Relaxed crystal structures

PbMg8Hg8Cd15Se32 (P-4), relaxed in HSEsol:
{"group": "P-4", "cell": {"a": 12.099, "c": 12.159}, "sites": [["Pb", "1a", 0, 0, 0], ["Mg", "4h", 0.0002, 0.255, 0.2545], ["Mg", "4h", 0.2503, 0.4996, 0.7496], ["Hg", "4h", 0.0013, 0.2526, 0.7469], ["Hg", "4h", 0.2505, 0.4999, 0.2502], ["Cd", "1b", 0, 0, 0.5], ["Cd", "1c", 0.5, 0.5, 0], ["Cd", "1d", 0.5, 0.5, 0.5], ["Cd", "2g", 0, 0.5, 0], ["Cd", "2g", 0, 0.5, 0.5016], ["Cd", "4h", 0.2502, 0.7494, 0.4999], ["Cd", "4h", 0.2535, 0.7462, 0.0004], ["Se", "4h", 0.1223, 0.6276, 0.1266], ["Se", "4h", 0.122, 0.8716, 0.3738], ["Se", "4h", 0.1234, 0.3747, 0.3762], ["Se", "4h", 0.1281, 0.3779, 0.8735], ["Se", "4h", 0.129, 0.6208, 0.6255], ["Se", "4h", 0.1331, 0.1405, 0.1386], ["Se", "4h", 0.3722, 0.378, 0.6263], ["Se", "4h", 0.3739, 0.62, 0.8724]]}

Mg8Hg8Cd16OSe31 (Cm), relaxed in HSEsol:
{"group": "Cm", "cell": {"a": 16.953, "b": 16.969, "c": 12.04, "beta": 90}, "sites": [["Mg", "2a", 0, 0, 0], ["Mg", "2a", 0.2234, 0, 0.4739], ["Mg", "2a", 0.4724, 0, 0.9781], ["Mg", "2a", 0.7244, 0, 0.4752], ["Mg", "4b", 0.2232, 0.2502, 0.9778], ["Mg", "4b", 0.4742, 0.2527, 0.4723], ["Hg", "2a", 0.2155, 0, 0.9813], ["Hg", "2a", 0.4735, 0, 0.4759], ["Hg", "2a", 0.7299, 0, 0.9783], ["Hg", "2a", 0.973, 0, 0.4727], ["Hg", "4b", 0.2227, 0.2475, 0.472], ["Hg", "4b", 0.4746, 0.2514, 0.973], ["Cd", "4b", 0.0962, 0.1247, 0.7254], ["Cd", "4b", 0.0993, 0.1059, 0.205], ["Cd", "4b", 0.0989, 0.3722, 0.2238], ["Cd", "4b", 0.099, 0.375, 0.7262], ["Cd", "4b", 0.3468, 0.1251, 0.7273], ["Cd", "4b", 0.3482, 0.1258, 0.2263], ["Cd", "4b", 0.3501, 0.3761, 0.2251], ["Cd", "4b", 0.3515, 0.3759, 0.7293], ["O", "2a", 0.0925, 0, 0.0975], ["Se", "2a", 0.1015, 0, 0.5981], ["Se", "2a", 0.3447, 0, 0.5994], ["Se", "2a", 0.3467, 0, 0.0995], ["Se", "2a", 0.5975, 0, 0.0989], ["Se", "2a", 0.6021, 0, 0.599], ["Se", "2a", 0.8466, 0, 0.5996], ["Se", "2a", 0.861, 0, 0.0969], ["Se", "4b", 0.0953, 0.2497, 0.5987], ["Se", "4b", 0.1013, 0.2436, 0.1006], ["Se", "4b", 0.2196, 0.1194, 0.3454], ["Se", "4b", 0.2204, 0.1267, 0.8563], ["Se", "4b", 0.2245, 0.3719, 0.8535], ["Se", "4b", 0.2243, 0.3775, 0.3513], ["Se", "4b", 0.3464, 0.2503, 0.0986], ["Se", "4b", 0.3515, 0.2506, 0.5987], ["Se", "4b", 0.4731, 0.1218, 0.8529], ["Se", "4b", 0.4737, 0.1285, 0.352], ["Se", "4b", 0.4761, 0.3839, 0.8602], ["Se", "4b", 0.479, 0.3743, 0.3447]]}

Mg8Hg8Cd16TeSe31 (Cm), relaxed in HSEsol:
{"group": "Cm", "cell": {"a": 17.106, "b": 17.106, "c": 12.137, "beta": 90.01}, "sites": [["Mg", "2a", 0, 0, 0], ["Mg", "2a", 0.241, 0, 0.5092], ["Mg", "2a", 0.4904, 0, 0.0081], ["Mg", "2a", 0.7408, 0, 0.5094], ["Mg", "4b", 0.2407, 0.2499, 0.0086], ["Mg", "4b", 0.4911, 0.2491, 0.5103], ["Hg", "2a", 0.2429, 0, 0.0084], ["Hg", "2a", 0.4908, 0, 0.5091], ["Hg", "2a", 0.737, 0, 0.0061], ["Hg", "2a", 0.9906, 0, 0.5095], ["Hg", "4b", 0.2407, 0.2488, 0.5103], ["Hg", "4b", 0.4909, 0.2498, 0.0099], ["Cd", "4b", 0.1152, 0.375, 0.7584], ["Cd", "4b", 0.1159, 0.1252, 0.259], ["Cd", "4b", 0.1158, 0.375, 0.2591], ["Cd", "4b", 0.1168, 0.1255, 0.7575], ["Cd", "4b", 0.3654, 0.375, 0.759], ["Cd", "4b", 0.3659, 0.1238, 0.2597], ["Cd", "4b", 0.366, 0.125, 0.759], ["Cd", "4b", 0.3658, 0.3686, 0.2658], ["Te", "2a", 0.8702, 0, 0.1332], ["Se", "2a", 0.1158, 0, 0.1329], ["Se", "2a", 0.119, 0, 0.6323], ["Se", "2a", 0.363, 0, 0.6325], ["Se", "2a", 0.3695, 0, 0.1324], ["Se", "2a", 0.611, 0, 0.1329], ["Se", "2a", 0.6186, 0, 0.6324], ["Se", "2a", 0.8629, 0, 0.6326], ["Se", "4b", 0.113, 0.2503, 0.6324], ["Se", "4b", 0.1189, 0.2501, 0.1326], ["Se", "4b", 0.2399, 0.3712, 0.884], ["Se", "4b", 0.2396, 0.3769, 0.3879], ["Se", "4b", 0.2409, 0.1218, 0.3858], ["Se", "4b", 0.2411, 0.1279, 0.8853], ["Se", "4b", 0.3627, 0.2478, 0.1323], ["Se", "4b", 0.3688, 0.2499, 0.6327], ["Se", "4b", 0.4907, 0.1221, 0.8855], ["Se", "4b", 0.4908, 0.1278, 0.3858], ["Se", "4b", 0.4924, 0.3711, 0.3883], ["Se", "4b", 0.4918, 0.3762, 0.883]]}

SrMg7Hg8Cd16Se32 (P-42m), relaxed in HSEsol:
{"group": "P-42m", "cell": {"a": 12.122, "c": 12.19}, "sites": [["Sr", "1a", 0, 0, 0], ["Mg", "1d", 0.5, 0.5, 0], ["Mg", "2e", 0.5, 0, 0], ["Mg", "4n", 0.2504, 0.2504, 0.4993], ["Hg", "1b", 0.5, 0.5, 0.5], ["Hg", "1c", 0, 0, 0.5], ["Hg", "2f", 0.5, 0, 0.5], ["Hg", "4n", 0.2554, 0.2554, 0.0008], ["Cd", "8o", 0.0001, 0.2553, 0.2553], ["Cd", "8o", 0.2504, 0.4997, 0.2504], ["Se", "4n", 0.128, 0.128, 0.3765], ["Se", "4n", 0.1377, 0.1377, 0.8611], ["Se", "4n", 0.3723, 0.3723, 0.3766], ["Se", "4n", 0.3807, 0.3807, 0.8748], ["Se", "8o", 0.1223, 0.3781, 0.1239], ["Se", "8o", 0.1297, 0.3747, 0.6208]]}

CaMg7Hg8Cd16Se32 (P-42m), relaxed in HSEsol:
{"group": "P-42m", "cell": {"a": 12.105, "c": 12.168}, "sites": [["Ca", "1a", 0, 0, 0], ["Mg", "1d", 0.5, 0.5, 0], ["Mg", "2e", 0.5, 0, 0], ["Mg", "4n", 0.2502, 0.2502, 0.4995], ["Hg", "1b", 0.5, 0.5, 0.5], ["Hg", "1c", 0, 0, 0.5], ["Hg", "2f", 0.5, 0, 0.5], ["Hg", "4n", 0.2537, 0.2537, 0.0003], ["Cd", "8o", 0, 0.2535, 0.2535], ["Cd", "8o", 0.2502, 0.4997, 0.2503], ["Se", "4n", 0.1281, 0.1281, 0.3766], ["Se", "4n", 0.1319, 0.1319, 0.8668], ["Se", "4n", 0.3721, 0.3721, 0.3767], ["Se", "4n", 0.3799, 0.3799, 0.8753], ["Se", "8o", 0.1222, 0.3781, 0.1237], ["Se", "8o", 0.1291, 0.3738, 0.6217]]}

Mg8Hg8Cd15ZnSe32 (P-4), relaxed in HSEsol:
{"group": "P-4", "cell": {"a": 12.045, "c": 12.093}, "sites": [["Mg", "4h", 0.0004, 0.2504, 0.2502], ["Mg", "4h", 0.2524, 0.5002, 0.7476], ["Hg", "4h", 0.0003, 0.7501, 0.7499], ["Hg", "4h", 0.2532, 0.4992, 0.2531], ["Cd", "1a", 0, 0, 0], ["Cd", "1b", 0, 0, 0.5], ["Cd", "1c", 0.5, 0.5, 0], ["Cd", "2g", 0, 0.5, 0.0002], ["Cd", "2g", 0, 0.5, 0.5], ["Cd", "4h", 0.2502, 0.2502, 0.0001], ["Cd", "4h", 0.2525, 0.7474, 0.5], ["Zn", "1d", 0.5, 0.5, 0.5], ["Se", "4h", 0.1222, 0.6278, 0.3734], ["Se", "4h", 0.1219, 0.8718, 0.1267], ["Se", "4h", 0.1232, 0.1294, 0.3743], ["Se", "4h", 0.1235, 0.373, 0.1279], ["Se", "4h", 0.1281, 0.3782, 0.6267], ["Se", "4h", 0.1291, 0.6212, 0.8724], ["Se", "4h", 0.372, 0.3783, 0.8731], ["Se", "4h", 0.3791, 0.6145, 0.6189]]}

Mg8Hg8Cd16Se31S (Cm), relaxed in HSEsol:
{"group": "Cm", "cell": {"a": 17.05, "b": 17.051, "c": 12.103, "beta": 90}, "sites": [["Mg", "2a", 0, 0, 0], ["Mg", "2a", 0.2445, 0, 0.4944], ["Mg", "2a", 0.494, 0, 0.9952], ["Mg", "2a", 0.7447, 0, 0.4945], ["Mg", "4b", 0.2445, 0.2499, 0.9949], ["Mg", "4b", 0.4947, 0.2506, 0.494], ["Hg", "2a", 0.2412, 0, 0.9976], ["Hg", "2a", 0.4945, 0, 0.4947], ["Hg", "2a", 0.7456, 0, 0.9951], ["Hg", "2a", 0.9944, 0, 0.4943], ["Hg", "4b", 0.2445, 0.2494, 0.4939], ["Hg", "4b", 0.4947, 0.2502, 0.9941], ["Cd", "4b", 0.1193, 0.125, 0.7448], ["Cd", "4b", 0.1196, 0.1209, 0.2404], ["Cd", "4b", 0.1196, 0.3743, 0.2443], ["Cd", "4b", 0.1196, 0.375, 0.7447], ["Cd", "4b", 0.369, 0.1249, 0.7453], ["Cd", "4b", 0.3695, 0.125, 0.2446], ["Cd", "4b", 0.3697, 0.3752, 0.2445], ["Cd", "4b", 0.3702, 0.3752, 0.7455], ["Se", "2a", 0.1226, 0, 0.618], ["Se", "2a", 0.3663, 0, 0.6182], ["Se", "2a", 0.3711, 0, 0.1178], ["Se", "2a", 0.6167, 0, 0.1181], ["Se", "2a", 0.6227, 0, 0.618], ["Se", "2a", 0.8667, 0, 0.6182], ["Se", "2a", 0.8744, 0, 0.1176], ["Se", "4b", 0.1165, 0.2499, 0.618], ["Se", "4b", 0.1225, 0.2486, 0.1183], ["Se", "4b", 0.2437, 0.1214, 0.3698], ["Se", "4b", 0.2439, 0.1274, 0.8725], ["Se", "4b", 0.2447, 0.3719, 0.8715], ["Se", "4b", 0.2446, 0.3779, 0.3711], ["Se", "4b", 0.3666, 0.25, 0.118], ["Se", "4b", 0.3726, 0.2501, 0.6182], ["Se", "4b", 0.4945, 0.1219, 0.8713], ["Se", "4b", 0.4945, 0.1281, 0.3712], ["Se", "4b", 0.4951, 0.3792, 0.8729], ["Se", "4b", 0.4956, 0.3725, 0.3697], ["S", "2a", 0.1171, 0, 0.118]]}
